Relaxed structures from a DFT study of one Fe atom on free-standing pristine monolayer 1T-TiS2

They can include metastable forms and reference structures, such as a clean host or a free molecule. Learned potentials proposed many of the starting structures, and made any amorphous part.

A slab (FeS32Ti16), relaxed in r2SCAN+rVV10:
49
Lattice="13.645 0 0 -6.8225 11.8169 0 0 0 17" pbc="T T F"
S 0.829 2.453 6.808
S 4.261 2.462 6.759
S 7.672 2.461 6.758
S 11.107 2.456 6.81
S -0.854 5.423 6.798
S 2.549 5.42 6.78
S 5.969 5.417 6.758
S 9.386 5.419 6.781
S -2.557 8.367 6.798
S 0.848 8.371 6.797
S 4.259 8.394 6.808
S 7.677 8.396 6.81
S -4.283 11.311 6.808
S -0.856 11.316 6.78
S 2.576 11.313 6.807
S 5.968 11.325 6.852
Ti 2.577 1.493 8.127
Ti 9.345 1.49 8.123
Ti 5.966 7.348 8.123
Ti 5.968 1.468 8.193
Ti 0.853 4.439 8.19
Ti 4.246 4.432 8.191
Ti 7.688 4.444 8.193
Ti 11.08 4.424 8.191
Ti -4.265 7.391 8.189
Ti -0.859 7.384 8.222
Ti 2.564 7.391 8.189
Ti -2.56 10.35 8.191
Ti 0.848 10.339 8.187
Ti 12.793 1.472 8.278
Ti 7.665 10.345 8.28
Ti 4.273 10.35 8.28
S 4.277 0.501 9.585
S 7.659 0.505 9.584
S 5.967 3.446 9.577
S -0.856 3.464 9.631
S 2.573 3.457 9.585
S 9.363 3.458 9.585
S -2.567 6.4 9.607
S 0.858 6.396 9.606
S 4.265 6.385 9.582
S 7.671 6.383 9.584
S -4.25 9.346 9.632
S 2.54 9.345 9.63
S -0.852 9.366 9.606
S 0.967 0.56 9.711
S 10.967 0.56 9.709
S 5.968 9.224 9.709
Fe 5.967 11.328 10.242

A slab (FeS32Ti16), relaxed in r2SCAN+rVV10:
49
Lattice="13.645 0 0 -6.8225 11.8169 0 0 0 17" pbc="T T F"
S 4.244 2.408 6.81
S 7.673 2.415 6.78
S 11.105 2.409 6.809
S -0.832 5.367 6.809
S 2.535 5.367 6.809
S 5.967 5.376 6.759
S 9.377 5.378 6.757
S -2.554 8.335 6.78
S 0.851 8.336 6.798
S 4.255 8.335 6.781
S 7.674 8.332 6.759
S -4.263 11.309 6.81
S -0.851 11.283 6.798
S 2.553 11.283 6.798
S 5.965 11.309 6.809
S 0.852 2.422 6.852
Ti 4.288 4.407 8.126
Ti 11.049 4.412 8.118
Ti 7.674 10.271 8.125
Ti 5.97 1.439 8.191
Ti 9.382 1.442 8.188
Ti 7.669 4.378 8.193
Ti -0.858 7.341 8.188
Ti 2.557 7.344 8.19
Ti 5.953 7.354 8.193
Ti 9.389 7.358 8.193
Ti -2.559 10.299 8.191
Ti 0.853 10.299 8.221
Ti 4.266 10.301 8.19
Ti 2.549 1.442 8.281
Ti 12.802 1.444 8.281
Ti 0.852 4.379 8.281
S 4.279 0.443 9.631
S 11.069 0.444 9.63
S 7.675 0.462 9.606
S 5.983 3.417 9.585
S 9.365 3.418 9.583
S -2.577 6.369 9.583
S 0.85 6.38 9.63
S 4.277 6.37 9.585
S 7.673 6.362 9.577
S -4.266 9.298 9.585
S -0.862 9.311 9.606
S 2.563 9.312 9.607
S 5.968 9.298 9.585
S 0.852 0.319 9.712
S -0.972 3.475 9.709
S 2.673 3.474 9.712
Fe 0.849 2.424 10.243

A slab (FeS32Ti16, net moment 1 μB), relaxed in r2SCAN+rVV10:
49
Lattice="13.645 0 0 -6.8225 11.8169 0 0 0 17" pbc="T T F"
S 4.262 2.459 6.999
S 7.681 2.459 6.999
S -0.851 5.42 7.02
S 2.554 5.419 7.006
S 5.972 5.419 6.999
S 9.39 5.42 7.005
S -2.553 8.367 7.02
S 0.85 8.368 7.02
S -0.852 11.315 7.005
S 0.855 2.473 7.058
S 11.087 2.473 7.06
S 4.255 8.364 7.06
S 7.688 8.364 7.059
S -4.252 11.316 7.061
S 2.549 11.319 7.059
S 5.971 11.324 7.387
Ti 2.613 1.512 8.444
Ti 5.97 1.485 8.418
Ti 9.326 1.508 8.443
Ti 4.266 4.429 8.422
Ti 7.668 4.428 8.418
Ti -2.579 4.473 8.432
Ti 0.867 4.48 8.433
Ti 5.969 7.32 8.443
Ti -4.238 7.35 8.434
Ti -0.858 7.389 8.405
Ti 2.529 7.352 8.434
Ti -2.52 10.338 8.435
Ti 0.802 10.335 8.431
Ti -0.849 1.679 8.477
Ti -5.805 10.241 8.48
Ti 4.088 10.241 8.476
S 4.297 0.5 9.839
S 7.631 0.499 9.838
S 5.965 3.45 9.825
S 2.578 3.48 9.838
S 9.353 3.481 9.838
S 4.245 6.369 9.838
S 7.686 6.368 9.838
S -0.857 3.535 9.903
S -2.553 6.41 9.853
S 0.836 6.41 9.852
S -4.195 9.316 9.904
S -0.857 9.346 9.854
S 2.481 9.315 9.903
Fe 5.965 11.327 9.868
S 1.016 0.597 10.001
S 10.91 0.592 10
S 5.968 9.161 10.001

A slab (FeS32Ti16), relaxed in r2SCAN+rVV10:
49
Lattice="13.645 0 0 -6.8225 11.8169 0 0 0 17" pbc="T T F"
S 1.232 2.569 6.715
S 10.71 2.569 6.707
S -0.852 5.406 6.943
S 2.688 5.464 7.029
S 9.253 5.468 7.023
S 4.315 2.442 7.149
S 7.624 2.445 7.149
S -2.604 8.376 7.068
S 0.897 8.373 7.071
S -0.853 11.291 7.099
S 5.97 5.45 7.165
S 4.3 8.429 7.244
S 7.638 8.43 7.239
S -4.328 11.287 7.212
S 2.623 11.286 7.211
Ti -0.852 2.014 7.382
S 5.967 11.485 7.481
Ti 1.007 4.487 8.295
Ti 10.928 4.49 8.286
Ti -0.858 7.3 8.369
Ti 5.968 1.465 8.54
Ti 2.589 7.407 8.531
Ti 9.346 7.41 8.528
Ti -2.511 10.283 8.514
Ti 0.794 10.287 8.507
Ti 2.643 1.428 8.559
Ti 9.297 1.431 8.55
Ti 4.317 4.438 8.559
Ti 7.62 4.44 8.552
Ti 5.973 7.437 8.659
Ti -5.867 10.35 8.801
Ti 4.154 10.342 8.801
S -0.857 3.154 9.415
Fe 12.783 0.863 9.556
S 2.48 3.462 9.848
S 9.453 3.464 9.843
S -2.515 6.302 9.806
S 0.799 6.304 9.806
S 4.304 0.46 9.941
S 7.627 0.461 9.939
S -0.857 9.277 9.896
S 5.969 3.447 9.981
S 4.228 6.374 9.987
S 7.704 6.376 9.987
S -4.147 9.266 10.029
S 2.432 9.265 10.028
S 5.965 9.337 10.107
S 1.176 0.371 10.293
S 10.747 0.369 10.29

A slab (FeS32Ti16), relaxed in r2SCAN+rVV10:
49
Lattice="13.645 0 0 -6.8225 11.8169 0 0 0 17" pbc="T T F"
S 7.581 7.992 6.709
S -3.984 11.595 6.708
S 9.362 5.284 7.038
S -2.57 8.377 6.958
S -0.748 11.406 7.038
S 4.28 2.514 7.147
S -0.875 5.378 7.079
S 2.524 5.436 7.103
S 5.932 5.376 7.148
S 0.875 8.408 7.079
S 0.799 2.432 7.207
S 7.715 2.439 7.167
S 11.121 2.406 7.238
S 4.263 8.431 7.207
S 2.624 11.322 7.238
Ti -5.519 10.079 7.37
S 6.095 11.252 7.466
Ti 9.333 7.223 8.306
Ti -2.441 10.462 8.306
Ti -0.949 7.441 8.386
Ti 4.249 4.439 8.535
Ti 11.1 4.381 8.539
Ti 0.822 4.519 8.519
Ti 2.468 7.368 8.519
Ti 0.903 10.352 8.539
Ti 6.017 1.517 8.559
Ti 2.569 1.599 8.555
Ti 7.663 4.371 8.559
Ti 5.868 7.315 8.557
Ti 9.443 1.441 8.667
Ti -0.767 1.556 8.787
Ti 4.239 10.226 8.787
S -4.557 9.524 9.407
Fe 7.088 10.678 9.553
S -2.634 6.499 9.819
S -0.975 9.371 9.819
S 4.239 0.43 9.853
S 2.553 3.51 9.946
S 0.776 6.445 9.909
S 4.205 6.374 9.947
S 7.716 6.454 9.854
S 7.639 0.48 9.992
S 5.964 3.45 9.976
S 9.373 3.484 9.992
S -0.872 3.597 10.033
S 2.419 9.296 10.034
S 11.081 0.495 10.1
S 0.921 0.851 10.29
S 5.692 9.117 10.291

A slab (FeS32Ti16, net moment 1 μB), relaxed in r2SCAN+rVV10:
49
Lattice="13.645 0 0 -6.8225 11.8169 0 0 0 17" pbc="T T F"
Fe 7.653 10.353 6.638
S 0.853 2.452 7.518
S 4.269 2.464 7.522
S 7.676 2.461 7.536
S 11.078 2.467 7.524
S -0.859 5.41 7.485
S 2.564 5.412 7.483
S 5.971 5.409 7.522
S 9.38 5.403 7.524
S 7.693 8.303 7.478
S -2.557 8.369 7.516
S 0.855 8.379 7.485
S 4.272 8.373 7.518
S -4.196 11.342 7.477
S -0.842 11.332 7.524
S 2.55 11.33 7.524
S 5.889 11.371 7.473
Ti 4.272 4.424 8.91
Ti 11.079 4.426 8.918
Ti 0.846 4.466 8.876
Ti -0.849 7.383 8.89
Ti 2.529 7.377 8.877
Ti 0.853 10.345 8.916
Ti 5.98 1.48 8.957
Ti 9.372 1.481 8.951
Ti -0.861 1.55 8.964
Ti 2.56 1.557 8.96
Ti 7.678 4.424 8.957
Ti -4.211 7.346 8.951
Ti 5.901 7.342 8.96
Ti -2.497 10.318 8.951
Ti 4.198 10.313 8.962
Ti -5.948 10.325 9.095
S 0.847 0.521 10.348
S 4.253 0.49 10.323
S 11.09 0.49 10.33
S -0.85 3.478 10.338
S 2.548 3.471 10.337
S -2.537 6.402 10.34
S 0.852 6.4 10.309
S 4.237 6.398 10.337
S 7.671 6.411 10.323
S -0.842 9.337 10.339
S 2.533 9.337 10.337
S 5.941 9.345 10.349
S 7.671 0.488 10.354
S 5.956 3.454 10.35
S 9.383 3.453 10.355
S -4.231 9.336 10.362

A slab (FeS32Ti16, net moment 1 μB), relaxed in r2SCAN+rVV10:
49
Lattice="13.645 0 0 -6.8225 11.8169 0 0 0 17" pbc="T T F"
S -0.869 5.424 6.646
S 2.559 5.421 6.649
S 0.842 8.388 6.646
S 5.923 11.357 6.639
S 0.841 2.466 6.677
S 4.277 2.477 6.663
S 7.66 2.475 6.692
S 11.051 2.473 6.662
S 5.967 5.405 6.663
S 9.365 5.398 6.664
S -2.577 8.386 6.671
S 4.259 8.386 6.676
S 7.667 8.354 6.651
S -4.25 11.348 6.651
S -0.841 11.354 6.664
S 2.535 11.357 6.662
Ti 7.637 10.367 7.907
Ti 2.617 1.532 8.04
Ti 12.73 1.533 8.049
Ti 0.833 4.452 8.043
Ti 5.956 7.315 8.04
Ti 9.375 7.331 8.037
Ti -0.856 7.392 8.049
Ti 2.535 7.4 8.043
Ti -2.51 10.379 8.036
Ti 4.189 10.373 8.049
Ti 5.989 1.503 8.125
Ti 9.37 1.488 8.111
Ti 7.667 4.409 8.125
Ti -2.571 4.452 8.084
Ti 4.235 4.453 8.087
Ti 0.833 10.348 8.084
S 4.239 0.502 9.482
S 7.658 0.496 9.516
S 11.071 0.506 9.485
S 0.822 0.573 9.522
S -0.864 3.472 9.476
S 2.544 3.467 9.478
S 5.95 3.463 9.517
S 9.373 3.467 9.516
S -2.565 6.41 9.476
S 0.836 6.415 9.464
S 4.243 6.411 9.478
S 7.658 6.425 9.482
S -4.197 9.321 9.529
S 5.888 9.349 9.522
S -0.86 9.364 9.476
S 2.535 9.359 9.476
Fe -5.963 10.34 10.361

A slab (FeS32Ti16, net moment 1 μB), relaxed in r2SCAN+rVV10:
49
Lattice="13.645 0 0 -6.8225 11.8169 0 0 0 17" pbc="T T F"
S 7.632 2.462 7
S 11.051 2.464 6.998
S -0.883 5.425 7.007
S 2.521 5.423 7.021
S 5.925 5.419 7.007
S 9.343 5.423 7
S 0.816 8.371 7.02
S 4.22 8.371 7.019
S 2.52 11.318 7.005
S 0.814 2.478 7.059
S 4.227 2.475 7.058
S -2.588 8.367 7.06
S 7.625 8.366 7.059
S -0.882 11.318 7.062
S 5.918 11.325 7.056
S -4.304 11.326 7.385
Ti 5.989 1.513 8.444
Ti 9.343 1.488 8.417
Ti 12.702 1.513 8.441
Ti 7.632 4.434 8.424
Ti 11.034 4.429 8.419
Ti 0.787 4.479 8.433
Ti 4.233 4.48 8.435
Ti 9.347 7.323 8.445
Ti -0.864 7.355 8.436
Ti 2.52 7.392 8.405
Ti 5.904 7.354 8.432
Ti 0.846 10.338 8.435
Ti 4.167 10.34 8.431
Ti 2.525 1.683 8.475
Ti -2.439 10.243 8.484
Ti 7.451 10.245 8.47
S 7.668 0.504 9.839
S 11.001 0.502 9.836
S -0.921 3.485 9.839
S 5.949 3.483 9.839
S 9.338 3.452 9.826
S -2.59 6.372 9.84
S 7.614 6.372 9.839
S 2.514 3.536 9.904
S 0.816 6.415 9.855
S 4.205 6.413 9.852
S -0.822 9.32 9.907
S 2.516 9.35 9.854
S 5.854 9.317 9.9
Fe -4.314 11.33 9.864
S 0.631 0.593 10
S 4.382 0.601 10
S -4.301 9.165 10.002
